Relaxed structures: Pnma Pd3B(110) on P63/mmc TiSe(10-10)

2 cells of Pd3B(110) on 4 of TiSe(10-10), with [001] along [2-42-3]; the film is strained by +2.6% and −1.1% in the plane and −0.3% along its normal. The learned potential PET-MAD placed the film on the substrate, for up to three pairs of terminations. DFT then relaxed up to 6 Å on each side of the interface, with the rest of the substrate held and the rest of the film rigid, and the same atoms of each slab alone.

The interface (24 B, 72 Pd, 32 Se and 32 Ti atoms), relaxed in r2SCAN+rVV10:
160
Lattice="6.8294 6.7532 0 -6.8294 6.7532 0 0 0 38.4" pbc="T T F"
Se -0.001 1.687 6.799
Se -3.416 8.44 6.799
Se -0.001 8.441 6.799
Se 3.413 8.441 6.799
Ti -1.708 3.178 8.079
Ti 1.706 3.178 8.079
Ti -5.125 6.948 8.081
Ti -1.71 6.948 8.081
Ti 1.705 6.948 8.081
Ti 5.119 6.948 8.081
Ti -1.709 9.931 8.079
Ti 1.706 9.931 8.079
Se -3.416 5.065 8.664
Se -0.001 5.065 8.664
Se 3.414 5.065 8.664
Se -0.001 11.818 8.664
Se 1.703 1.69 9.99
Se -1.712 8.443 9.99
Se 1.703 8.443 9.99
Se 5.118 8.443 9.99
Ti -3.418 3.418 10.786
Ti -0.003 3.418 10.786
Ti 3.412 3.418 10.786
Ti -3.418 6.711 10.783
Ti -0.003 6.711 10.783
Ti 3.411 6.711 10.783
Ti -0.003 10.171 10.786
Ti -0.003 13.464 10.783
Se -5.124 5.067 11.793
Se -1.709 5.067 11.793
Se 1.705 5.067 11.793
Se 5.12 5.067 11.793
Se -0.021 1.586 12.824
Se -0.013 8.312 12.82
Se -3.438 8.571 12.818
Se 3.411 8.555 12.827
Ti -1.993 6.739 13.731
Ti 1.458 3.374 13.832
Ti 4.884 6.74 13.809
Ti -4.927 6.781 13.836
Ti 1.442 10.138 13.76
Ti 1.938 6.783 13.949
Ti -1.508 10.093 13.934
Ti -1.515 3.357 13.968
Se -3.444 4.921 14.766
Se 3.419 4.898 14.796
Se 0.008 5.251 14.77
Se -0.019 11.944 14.791
Se -1.684 8.236 15.826
Se 1.73 8.588 15.829
Se 1.71 1.803 15.865
Se 5.163 8.313 15.868
Ti -0.114 3.478 16.615
Ti 3.252 6.69 16.637
Ti -0.259 10.163 16.764
Ti -3.141 3.369 16.874
Ti 0.344 6.786 16.996
Ti -3.026 10.107 16.972
Ti -3.694 6.868 17.051
Se -1.66 5.289 17.526
Se 1.711 11.605 17.484
Se 5.276 5.506 17.575
Se 1.811 4.753 17.729
Ti -0.201 0.872 18.575
B -1.592 9.87 18.724
B -4.783 7.787 18.837
Pd -1.442 3.159 19.089
Pd 2.026 6.802 19.164
Pd 0.017 8.739 19.224
Pd 2.637 9.432 19.191
Pd -2.877 8.307 19.335
Pd -3.612 5.435 19.467
Pd -0.919 6.238 19.581
Pd 0.367 11.578 19.567
Pd 1.333 2.902 19.72
B 4.238 8.271 19.742
Pd 4.687 6.202 19.907
B 0.882 5.486 20.327
Pd -5.337 7.076 20.763
Pd -1.764 10.291 20.808
B -1.344 8.158 21.035
B -4.915 4.938 21.076
Pd -0.921 1.543 21.291
Pd 2.535 4.91 21.402
Pd -2.996 3.743 21.545
Pd -0.278 4.313 21.526
Pd 3.17 7.815 21.545
Pd 0.478 7.156 21.612
Pd 1.008 9.853 21.697
Pd -2.516 6.518 21.759
B 0.891 2.533 21.882
B 4.261 5.984 22.032
Pd -3.83 8.971 22.118
Pd -0.433 12.323 22.147
Pd -4.601 5.339 23.099
Pd -1.16 8.694 23.098
B -2.409 4.865 23.23
B 1.03 8.338 23.315
Pd 0.86 1.042 23.543
Pd 4.305 4.392 23.568
Pd -1.305 3.046 23.749
Pd 1.398 3.762 23.721
Pd 4.821 7.154 23.731
Pd 2.126 6.445 23.77
Pd -0.67 5.903 23.909
Pd 2.777 9.314 23.908
B -3.614 9.453 24.231
B -0.199 12.829 24.231
Pd -3.164 7.295 24.362
Pd 0.251 10.672 24.362
Pd -2.92 4.643 25.308
Pd 0.494 8.02 25.308
B -2.466 2.481 25.442
B 0.949 5.858 25.442
Pd -5.415 6.032 25.774
Pd -2.001 9.409 25.774
Pd -0.633 1.409 25.948
Pd 2.059 2.119 25.935
Pd 2.782 4.786 25.948
Pd 5.474 5.496 25.935
Pd -0.11 4.147 26.112
Pd 3.304 7.524 26.112
B -3.673 7.043 26.413
B -0.258 10.419 26.413
Pd -1.552 6.672 26.584
Pd 1.863 10.048 26.584
Pd -2.247 3.021 27.466
Pd 1.168 6.398 27.466
B -0.12 2.549 27.689
B 3.294 5.926 27.689
Pd -3.668 5.433 27.972
Pd -0.254 8.81 27.972
Pd -5.872 7.494 28.186
Pd -3.188 8.183 28.158
Pd -2.457 10.87 28.186
Pd 0.226 11.56 28.158
Pd 1.623 3.588 28.328
Pd 5.038 6.964 28.328
Pd -0.841 5.047 28.64
Pd 2.573 8.424 28.64
B -1.398 7.21 28.799
B 2.017 10.586 28.799
Pd -0.714 2.385 29.716
Pd 2.701 5.761 29.716
B 3.254 3.286 29.787
B 6.669 6.662 29.787
Pd -3.133 3.628 30.259
Pd -5.182 5.671 30.317
Pd 0.282 7.004 30.259
Pd -1.768 9.048 30.317
Pd -2.452 6.353 30.416
Pd 0.963 9.729 30.416
B -1.298 4.515 30.544
B 2.117 7.892 30.544
Pd -4.695 8.484 30.517
Pd -1.28 11.861 30.517
Pd 0.661 4.309 30.953
Pd 4.076 7.686 30.953
Pd -0.091 0.629 31.675
Pd 3.324 4.005 31.675

The strained slab of Pnma Pd3B(110) alone (24 B and 72 Pd atoms), relaxed in r2SCAN+rVV10:
96
Lattice="6.8294 6.7532 0 -6.8294 6.7532 0 0 0 25.6" pbc="T T F"
Pd -1.453 3.329 6.619
Pd 1.962 6.706 6.619
Pd -3.529 5.555 6.705
Pd -0.805 6.166 6.709
B -4.453 7.401 6.671
Pd -0.114 8.931 6.705
Pd 2.61 9.543 6.709
B -1.038 10.778 6.671
Pd -2.794 8.43 6.754
Pd 0.621 11.806 6.754
Pd 1.371 2.82 7.245
B 0.893 5.101 7.221
Pd 4.785 6.196 7.246
B 4.308 8.477 7.221
B -4.693 4.799 8.326
B -1.278 8.176 8.326
Pd -5.328 7.006 8.354
Pd -1.914 10.383 8.354
Pd -0.921 1.546 8.707
Pd 2.493 4.923 8.707
Pd -2.936 3.752 8.928
Pd -0.248 4.43 8.851
Pd 0.479 7.129 8.928
Pd 3.167 7.806 8.851
Pd -2.418 6.537 9.047
Pd 0.996 9.914 9.047
B 0.82 2.613 9.311
B 4.235 5.989 9.311
Pd -3.864 8.937 9.546
Pd -0.449 12.313 9.546
Pd -4.576 5.322 10.428
Pd -1.161 8.699 10.428
B -2.41 4.923 10.613
B 1.005 8.3 10.613
Pd 0.837 1.041 10.944
Pd 4.252 4.418 10.944
Pd -1.308 3.071 11.109
Pd 1.372 3.79 11.072
Pd 2.107 6.448 11.109
Pd 4.787 7.167 11.072
Pd -0.668 5.927 11.254
Pd 2.746 9.303 11.254
B -3.628 9.446 11.585
B -0.214 12.823 11.585
Pd -3.179 7.289 11.717
Pd 0.236 10.665 11.717
Pd -2.935 4.636 12.663
Pd 0.479 8.013 12.663
B -2.481 2.475 12.797
B 0.934 5.851 12.797
Pd -5.43 6.025 13.128
Pd -2.016 9.402 13.128
Pd -0.648 1.403 13.302
Pd 2.045 2.113 13.289
Pd 2.767 4.779 13.302
Pd 5.459 5.489 13.289
Pd -0.125 4.141 13.466
Pd 3.289 7.517 13.466
B -3.688 7.036 13.768
B -0.273 10.413 13.768
Pd -1.567 6.665 13.938
Pd 1.848 10.042 13.938
Pd -2.262 3.015 14.82
Pd 1.153 6.391 14.82
B -0.135 2.542 15.043
B 3.28 5.919 15.043
Pd -3.683 5.426 15.326
Pd -0.269 8.803 15.326
Pd -5.887 7.487 15.541
Pd -3.203 8.176 15.513
Pd -2.472 10.864 15.541
Pd 0.211 11.553 15.513
Pd 1.608 3.581 15.683
Pd 5.023 6.957 15.683
Pd -0.856 5.041 15.995
Pd 2.558 8.417 15.995
B -1.413 7.203 16.153
B 2.002 10.58 16.153
Pd -0.729 2.378 17.071
B 3.239 3.279 17.142
Pd 2.686 5.755 17.071
B 6.654 6.656 17.142
Pd -3.148 3.621 17.614
Pd 0.267 6.997 17.614
Pd -5.197 5.665 17.672
Pd -1.782 9.041 17.672
Pd -2.466 6.346 17.771
Pd 0.948 9.723 17.771
B -1.312 4.509 17.898
B 2.102 7.885 17.898
Pd -4.71 8.477 17.871
Pd -1.295 11.854 17.871
Pd 0.646 4.303 18.308
Pd 4.061 7.679 18.308
Pd -0.106 0.622 19.03
Pd 3.309 3.999 19.03

The interface (24 B, 72 Pd, 32 Se and 32 Ti atoms), relaxed in r2SCAN+rVV10:
160
Lattice="6.8294 6.7532 0 -6.8294 6.7532 0 0 0 38.4" pbc="T T F"
Se -0.001 1.687 7.066
Se -3.416 8.44 7.066
Se -0.001 8.441 7.066
Se 3.413 8.441 7.066
Ti -1.708 3.178 8.345
Ti 1.706 3.178 8.345
Ti -5.125 6.948 8.347
Ti -1.71 6.948 8.347
Ti 1.705 6.948 8.347
Ti 5.119 6.948 8.347
Ti -1.709 9.931 8.345
Ti 1.706 9.931 8.345
Se -3.416 5.065 8.931
Se -0.001 5.065 8.931
Se 3.414 5.065 8.931
Se -0.001 11.818 8.931
Se 1.703 1.69 10.257
Se -1.712 8.443 10.257
Se 1.703 8.443 10.257
Se 5.118 8.443 10.257
Ti -3.418 6.711 11.05
Ti -0.003 6.711 11.05
Ti 3.411 6.711 11.05
Ti -0.003 13.464 11.05
Ti -3.418 3.418 11.053
Ti -0.003 3.418 11.053
Ti 3.412 3.418 11.053
Ti -0.003 10.171 11.053
Se -5.124 5.067 12.059
Se -1.709 5.067 12.059
Se 1.705 5.067 12.059
Se 5.12 5.067 12.059
Se 0.009 1.567 13.095
Se 0.006 8.307 13.089
Se -3.42 8.579 13.095
Se 3.434 8.584 13.096
Ti -4.841 6.725 14.031
Ti 2.008 6.734 14.035
Ti -1.411 3.415 14.055
Ti -1.438 10.134 14.053
Ti -1.952 6.781 14.178
Ti 4.91 6.782 14.21
Ti 1.485 10.09 14.205
Ti 1.477 3.347 14.264
Se -3.412 4.897 15.083
Se 3.42 4.881 15.064
Se 0.015 5.295 15.08
Se -0.006 11.98 15.053
Se -1.725 1.882 16.107
Se -5.21 8.207 16.125
Se 1.644 8.256 16.088
Se -1.808 8.556 16.083
Ti 3.704 6.71 16.948
Ti 0.154 10.142 16.884
Ti 0.241 3.462 16.959
Ti -3.248 6.751 17.141
Ti 2.944 3.345 17.256
Ti 6.425 6.757 17.336
Ti -0.395 6.87 17.344
Ti 3.044 9.971 17.299
Se -1.815 4.771 17.837
Se -5.195 5.223 17.841
Se -1.784 11.414 17.882
Se 1.703 5.49 17.969
B 1.391 2.813 18.966
B 4.961 7.484 19.135
Pd 2.912 7.76 19.135
Pd -0.971 9.116 19.318
Pd -0.274 3.971 19.522
Pd -1.783 6.562 19.634
Pd -3.707 8.645 19.567
Pd 1.568 10.063 19.601
Pd 0.072 1.325 19.735
Pd -0.519 12.062 19.91
Pd 3.505 4.706 20.001
Pd -4.668 6.133 19.995
B 0.639 8.308 20.296
Pd -2.529 2.949 20.401
Pd 1.02 6.179 20.372
B -2.901 5.166 20.712
Pd 4.637 6.994 21.238
Pd 1.463 3.258 21.325
B -5.03 7.955 21.475
B -1.85 11.618 21.533
Pd -1.194 4.861 21.95
Pd -0.578 7.73 21.95
Pd 2.168 8.256 21.858
Pd -3.227 7.009 22.032
Pd 0.02 10.39 21.992
Pd -4.133 4.314 22.096
Pd -2.705 9.727 22.134
Pd -6.28 6.411 22.206
B 0.545 5.933 22.472
B 3.939 9.278 22.466
Pd -0.746 2.142 22.607
Pd 2.673 5.474 22.59
Pd -4.871 8.547 23.573
Pd -1.521 11.989 23.576
B 0.666 11.515 23.691
B -2.728 8.208 23.754
Pd 0.588 4.28 24.017
Pd 3.96 7.696 24.029
Pd -2.362 3.684 24.219
Pd -1.623 6.365 24.241
Pd 1.073 7.044 24.196
Pd 1.752 9.696 24.235
Pd -4.412 5.818 24.38
Pd -0.998 9.195 24.38
B -0.529 2.613 24.709
B 2.886 5.989 24.709
Pd -0.08 0.455 24.841
Pd 3.335 3.832 24.841
Pd -3.251 7.933 25.787
Pd 0.164 11.31 25.787
B -2.796 5.771 25.921
B 0.619 9.148 25.921
Pd 1.084 2.569 26.252
Pd 4.498 5.945 26.252
Pd -1.685 2.032 26.413
Pd -0.963 4.699 26.426
Pd 1.729 5.409 26.413
Pd 2.452 8.076 26.426
Pd -3.853 4.059 26.559
Pd -0.439 7.436 26.559
B 2.823 3.595 26.896
B 6.238 6.971 26.896
Pd -5.288 6.569 27.051
Pd -1.873 9.945 27.051
Pd -2.571 6.284 27.971
Pd 0.844 9.661 27.971
B -0.474 5.842 28.202
B 2.941 9.219 28.202
Pd -4.008 8.738 28.471
Pd -0.593 12.115 28.471
Pd -0.078 1.359 28.634
Pd 0.646 4.046 28.619
Pd 3.337 4.735 28.634
Pd 4.061 7.423 28.619
Pd -2.155 3.516 28.766
Pd 1.26 6.892 28.766
Pd -4.603 4.929 29.136
Pd -1.188 8.306 29.136
B -5.111 7.079 29.169
B -1.696 10.456 29.169
B -0.485 3.416 30.312
Pd -0.967 5.518 30.289
B 2.93 6.792 30.312
Pd 2.448 8.895 30.289
Pd -3.422 6.982 30.704
Pd -0.008 10.359 30.704
Pd 1.259 2.413 30.8
Pd 4.674 5.789 30.8
Pd -1.605 1.875 30.95
Pd 1.81 5.251 30.95
Pd -6.192 6.419 30.858
Pd -2.778 9.796 30.858
B -1.69 8.004 31.084
B 1.725 11.38 31.084
Pd -3.175 4.278 31.409
Pd 0.24 7.654 31.409

The strained slab of Pnma Pd3B(110) alone (24 B and 72 Pd atoms), relaxed in r2SCAN+rVV10:
96
Lattice="6.8294 6.7532 0 -6.8294 6.7532 0 0 0 25.6" pbc="T T F"
Pd -0.161 4.091 6.71
Pd 3.252 7.468 6.71
B 1.766 3.682 6.972
B 5.18 7.061 6.973
Pd -1.76 6.487 7.162
Pd -3.961 8.678 7.25
Pd 1.656 9.866 7.162
Pd -4.599 5.944 7.31
Pd -1.182 9.318 7.309
Pd -0.548 12.055 7.25
Pd 0.066 1.374 7.404
Pd 3.48 4.751 7.404
Pd -2.372 2.843 7.842
B -2.858 4.918 7.773
Pd 1.042 6.22 7.842
B 0.559 8.296 7.774
Pd 1.281 3.435 8.939
Pd 4.695 6.813 8.939
B -5.053 8.051 8.948
B -1.64 11.43 8.949
Pd -1.169 4.856 9.34
Pd 2.245 8.232 9.34
Pd -3.98 4.33 9.477
Pd -3.255 7.005 9.485
Pd -0.565 7.707 9.477
Pd 0.159 10.382 9.485
Pd -6.161 6.39 9.634
Pd -2.745 9.767 9.633
B 0.536 5.914 9.962
B 3.951 9.29 9.962
Pd -0.758 2.094 10.138
Pd 2.657 5.47 10.138
Pd -4.872 8.551 11.054
Pd -1.457 11.928 11.055
B -2.728 8.156 11.203
B 0.687 11.533 11.203
Pd 0.559 4.297 11.542
Pd 3.974 7.673 11.543
Pd -2.349 3.686 11.688
Pd -1.631 6.338 11.703
Pd 1.066 7.062 11.688
Pd 1.784 9.715 11.702
Pd -4.402 5.799 11.863
Pd -0.988 9.176 11.863
B -0.519 2.593 12.192
B 2.896 5.97 12.192
Pd -0.07 0.436 12.324
Pd 3.345 3.813 12.324
Pd -3.241 7.914 13.27
Pd 0.174 11.29 13.27
B -2.786 5.752 13.404
B 0.629 9.129 13.404
Pd 1.094 2.549 13.735
Pd 4.508 5.926 13.735
Pd -1.675 2.013 13.896
Pd -0.953 4.68 13.909
Pd 1.739 5.39 13.896
Pd 2.462 8.056 13.909
Pd -3.843 4.04 14.042
Pd -0.429 7.416 14.042
B 2.833 3.575 14.379
B 6.248 6.952 14.379
Pd -5.278 6.549 14.534
Pd -1.863 9.926 14.534
Pd -2.561 6.265 15.454
Pd 0.854 9.641 15.454
B -0.464 5.823 15.685
B 2.95 9.199 15.685
Pd -3.998 8.719 15.954
Pd -0.583 12.095 15.954
Pd -0.068 1.339 16.118
Pd 0.656 4.027 16.102
Pd 3.347 4.716 16.118
Pd 4.071 7.403 16.102
Pd -2.145 3.496 16.249
Pd 1.27 6.873 16.249
Pd -4.593 4.91 16.62
Pd -1.178 8.287 16.62
B -5.101 7.06 16.653
B -1.686 10.437 16.653
B -0.475 3.396 17.795
Pd -0.957 5.499 17.772
B 2.94 6.773 17.795
Pd 2.458 8.875 17.772
Pd -3.412 6.963 18.188
Pd 0.002 10.34 18.188
Pd 1.269 2.393 18.283
Pd 4.684 5.77 18.283
Pd -6.183 6.4 18.341
Pd -2.768 9.776 18.341
Pd -1.595 1.855 18.433
Pd 1.819 5.232 18.433
B -1.68 7.984 18.567
B 1.735 11.361 18.567
Pd -3.165 4.258 18.892
Pd 0.25 7.635 18.892

The interface (24 B, 72 Pd, 32 Se and 32 Ti atoms), relaxed in r2SCAN+rVV10:
160
Lattice="6.8294 6.7532 0 -6.8294 6.7532 0 0 0 38.4" pbc="T T F"
Se -0.001 1.687 7.129
Se -3.416 8.44 7.129
Se -0.001 8.441 7.129
Se 3.413 8.441 7.129
Ti -1.708 3.178 8.408
Ti 1.706 3.178 8.408
Ti -5.125 6.948 8.41
Ti -1.71 6.948 8.41
Ti 1.705 6.948 8.41
Ti 5.119 6.948 8.41
Ti -1.709 9.931 8.408
Ti 1.706 9.931 8.408
Se -3.416 5.065 8.994
Se -0.001 5.065 8.994
Se 3.414 5.065 8.994
Se -0.001 11.818 8.994
Se 1.703 1.69 10.32
Se -1.712 8.443 10.32
Se 1.703 8.443 10.32
Se 5.118 8.443 10.32
Ti -3.418 3.418 11.115
Ti -0.003 3.418 11.115
Ti 3.412 3.418 11.115
Ti -3.418 6.711 11.112
Ti -0.003 6.711 11.112
Ti 3.411 6.711 11.112
Ti -0.003 10.171 11.115
Ti -0.003 13.464 11.112
Se -5.124 5.067 12.122
Se -1.709 5.067 12.122
Se 1.705 5.067 12.122
Se 5.12 5.067 12.122
Se 0.015 8.539 13.148
Se 0.003 1.803 13.166
Se -3.405 8.323 13.16
Se 3.427 8.289 13.165
Ti 1.987 3.395 14.109
Ti -1.433 6.715 14.123
Ti 1.949 10.134 14.097
Ti -1.927 3.324 14.247
Ti 5.388 6.732 14.17
Ti 1.509 6.721 14.254
Ti -5.359 6.802 14.313
Ti -1.907 10.107 14.252
Se -3.423 5.239 15.028
Se 0.003 4.861 15.148
Se 3.432 5.179 15.229
Se 0.009 11.638 15.174
Se -1.73 8.303 16.108
Se 1.68 8.535 16.08
Se 1.662 1.883 16.207
Se 5.058 8.281 16.242
Ti -3.212 3.515 16.873
Ti 0.199 6.662 16.998
Ti -6.626 6.729 17.099
Ti -3.767 6.725 17.096
Ti -0.302 10.031 17.34
Ti -3.193 10.063 17.326
Ti -0.359 3.253 17.547
Ti 3.084 6.732 17.511
Se -1.765 5.323 17.975
Se 1.626 4.764 18.07
Se 5.137 5.258 18.087
Se 1.696 11.634 18.09
Pd 2.048 8.981 18.528
Pd -1.835 7.814 18.685
Pd 0.641 1.41 19.418
Pd -2.618 3.601 19.585
Pd 0.685 6.968 19.64
B -0.738 2.811 19.879
Pd -4.147 6.338 19.965
B 2.698 7.375 19.975
Pd -3.688 9.148 20.048
Pd -0.507 9.64 20.042
Pd 3.738 5.135 20.121
Pd -0.15 12.345 20.132
Pd 4.737 7.8 20.284
Pd 0.963 4.198 20.35
Pd -1.465 5.811 20.81
B -1.91 8.211 20.791
Pd 2.097 9.142 21.111
B 1.587 11.841 21.209
Pd -1.047 3.113 21.875
B 2.734 4.402 21.891
Pd 2.279 6.486 21.866
B -0.962 1.035 22.147
Pd -3.571 4.54 22.292
Pd -5.837 6.816 22.317
Pd -0.289 7.852 22.257
Pd -2.307 10.019 22.308
Pd -3.094 7.381 22.382
Pd 5.048 5.952 22.55
Pd 0.367 10.781 22.461
Pd 1.67 2.705 22.596
B -1.837 5.666 22.876
Pd 0.265 5.148 23.063
Pd 3.782 8.481 23.111
B 1.345 8.928 23.052
Pd 2.984 4.831 24
Pd -0.42 1.496 24.097
B -5.091 7.814 24.114
B -1.708 11.17 24.123
Pd -1.849 3.995 24.487
Pd 1.594 7.346 24.481
Pd -4.016 6.017 24.647
Pd -1.322 6.726 24.633
Pd -0.602 9.394 24.647
Pd 2.093 10.102 24.633
Pd -3.371 8.858 24.81
Pd 0.043 12.234 24.81
B 0.512 5.652 25.139
B 3.927 9.028 25.139
Pd 0.962 3.494 25.27
Pd 4.376 6.871 25.27
Pd -5.624 7.596 26.217
Pd -2.209 10.972 26.217
B -5.17 5.434 26.35
B -1.755 8.81 26.35
Pd -1.297 2.228 26.678
Pd 2.117 5.604 26.678
Pd -0.65 5.084 26.822
Pd 2.765 8.461 26.822
Pd -3.336 4.382 26.851
Pd 0.079 7.759 26.851
Pd -2.807 7.1 26.991
Pd 0.608 10.477 26.991
B 0.444 3.242 27.312
B 3.859 6.618 27.312
Pd 2.597 2.815 27.502
Pd 6.012 6.192 27.502
Pd -4.96 5.962 28.401
Pd -1.546 9.339 28.401
B -2.862 5.568 28.697
B 0.552 8.944 28.697
Pd 0.438 1.638 28.885
Pd 3.853 5.014 28.885
Pd -1.735 3.749 29.045
Pd 0.967 4.409 29.014
Pd 1.68 7.125 29.045
Pd 4.382 7.785 29.014
Pd -1.073 6.587 29.193
Pd 2.342 9.964 29.193
B 2.742 3.344 29.573
B 6.157 6.721 29.573
Pd -3.486 7.88 29.617
Pd -0.071 11.256 29.617
B -2.88 3.071 30.682
Pd -3.372 5.257 30.722
B 0.534 6.448 30.682
Pd 0.043 8.634 30.722
Pd -1.173 2.052 31.218
Pd 1.548 2.682 31.226
Pd 2.242 5.429 31.218
Pd 4.962 6.059 31.226
Pd -5.984 6.542 31.163
Pd -2.57 9.919 31.163
Pd -0.557 4.86 31.313
B -4.359 7.627 31.336
Pd 2.857 8.237 31.313
B -0.944 11.004 31.336

The strained slab of Pnma Pd3B(110) alone (24 B and 72 Pd atoms), relaxed in r2SCAN+rVV10:
96
Lattice="6.8294 6.7532 0 -6.8294 6.7532 0 0 0 25.6" pbc="T T F"
Pd -1.863 7.404 6.517
Pd 1.553 10.781 6.525
Pd -2.578 3.752 7.302
Pd 0.832 7.126 7.303
B -0.631 3.464 7.635
B 2.782 6.862 7.643
Pd 0.517 1.67 7.849
Pd 3.924 5.054 7.846
Pd -4.096 6.284 7.751
Pd -0.684 9.655 7.752
Pd 1.159 4.429 8.01
Pd 4.583 7.81 8.008
Pd -3.581 9.113 7.955
Pd -0.171 12.486 7.955
B -1.777 8.037 8.409
B 1.639 11.424 8.414
Pd -1.266 5.73 8.548
Pd 2.154 9.1 8.546
B -0.556 0.919 9.52
B 2.86 4.296 9.517
Pd -1.087 3.06 9.579
Pd 2.325 6.435 9.581
Pd -3.568 4.502 9.952
Pd -0.153 7.88 9.954
Pd -5.591 6.659 10.108
Pd -2.911 7.358 10.075
Pd -2.176 10.038 10.108
Pd 0.505 10.731 10.072
Pd 1.72 2.666 10.276
Pd 5.133 6.043 10.276
B -1.833 5.545 10.589
B 1.585 8.92 10.587
Pd 0.304 5.088 10.781
Pd 3.721 8.464 10.78
Pd -0.396 1.435 11.677
Pd 3.018 4.812 11.678
B -5.09 7.809 11.83
B -1.677 11.187 11.83
Pd -1.813 3.937 12.161
Pd 1.603 7.314 12.162
Pd -3.99 5.98 12.326
Pd -1.296 6.689 12.311
Pd -0.575 9.357 12.326
Pd 2.119 10.065 12.311
Pd -3.345 8.821 12.488
Pd 0.07 12.197 12.488
B 0.539 5.615 12.817
B 3.954 8.991 12.817
Pd 0.988 3.457 12.949
Pd 4.403 6.834 12.949
Pd -5.598 7.558 13.895
Pd -2.183 10.935 13.895
B -5.143 5.397 14.029
B -1.728 8.773 14.029
Pd -1.271 2.191 14.356
Pd 2.144 5.567 14.356
Pd -3.309 4.345 14.53
Pd -0.623 5.047 14.501
Pd 0.105 7.722 14.53
Pd 2.791 8.424 14.501
Pd -2.78 7.063 14.669
Pd 0.634 10.44 14.669
B 0.471 3.205 14.99
B 3.885 6.581 14.99
Pd 2.623 2.778 15.181
Pd 6.038 6.155 15.181
Pd -4.934 5.925 16.08
Pd -1.519 9.302 16.08
B -2.836 5.531 16.375
B 0.579 8.907 16.375
Pd 0.464 1.601 16.564
Pd 3.879 4.977 16.564
Pd -1.708 3.712 16.723
Pd 0.994 4.372 16.693
Pd 1.706 7.088 16.723
Pd 4.409 7.748 16.693
Pd -1.046 6.55 16.871
Pd 2.368 9.927 16.871
B 2.768 3.307 17.251
B 6.183 6.684 17.251
Pd -3.46 7.843 17.295
Pd -0.045 11.219 17.295
B -2.854 3.034 18.36
Pd -3.345 5.22 18.4
B 0.561 6.411 18.36
Pd 0.069 8.597 18.4
Pd -5.958 6.505 18.841
Pd -2.543 9.882 18.841
Pd -1.147 2.015 18.897
Pd 1.574 2.645 18.904
Pd 2.268 5.392 18.897
Pd 4.989 6.021 18.904
Pd -0.531 4.823 18.991
B -4.332 7.59 19.014
Pd 2.884 8.2 18.991
B -0.918 10.966 19.014
